Relaxed crystal structures

Li2CdSi (F-43m), relaxed in r2SCAN:
{"group": "F-43m", "cell": {"a": 6.345}, "sites": [["Li", "4a", 0, 0, 0], ["Li", "4c", 0.25, 0.25, 0.25], ["Cd", "4b", 0.5, 0.5, 0.5], ["Si", "4d", 0.75, 0.75, 0.75]]}

Li2CdSi (R-3m), relaxed in r2SCAN:
{"group": "R-3m", "cell": {"a": 4.473, "c": 22.06}, "sites": [["Si", "6c", 0, 0, 0.0566], ["Li", "6c", 0, 0, 0.181], ["Li", "6c", 0, 0, 0.3084], ["Cd", "6c", 0, 0, 0.4349]]}

Li2CdGe (R-3m), relaxed in r2SCAN:
{"group": "R-3m", "cell": {"a": 4.529, "c": 22.688}, "sites": [["Ge", "6c", 0, 0, 0.0592], ["Li", "6c", 0, 0, 0.1828], ["Li", "6c", 0, 0, 0.309], ["Cd", "6c", 0, 0, 0.4367]]}

Li2CdSi (Pmma), relaxed in r2SCAN:
{"group": "Pmma", "cell": {"a": 4.585, "b": 4.428, "c": 6.316}, "sites": [["Si", "2e", 0.25, 0, 0.1024], ["Cd", "2f", 0.25, 0.5, 0.3634], ["Li", "2e", 0.25, 0, 0.6435], ["Li", "2f", 0.25, 0.5, 0.886]]}

Li2CdSi (P2/m), relaxed in r2SCAN:
{"group": "P2/m", "cell": {"a": 4.721, "b": 4.433, "c": 6.28, "beta": 92.29}, "sites": [["Si", "2m", 0.1993, 0, 0.1209], ["Cd", "2n", 0.252, 0.5, 0.3664], ["Li", "2m", 0.2736, 0, 0.6467], ["Li", "2n", 0.2451, 0.5, 0.889]]}
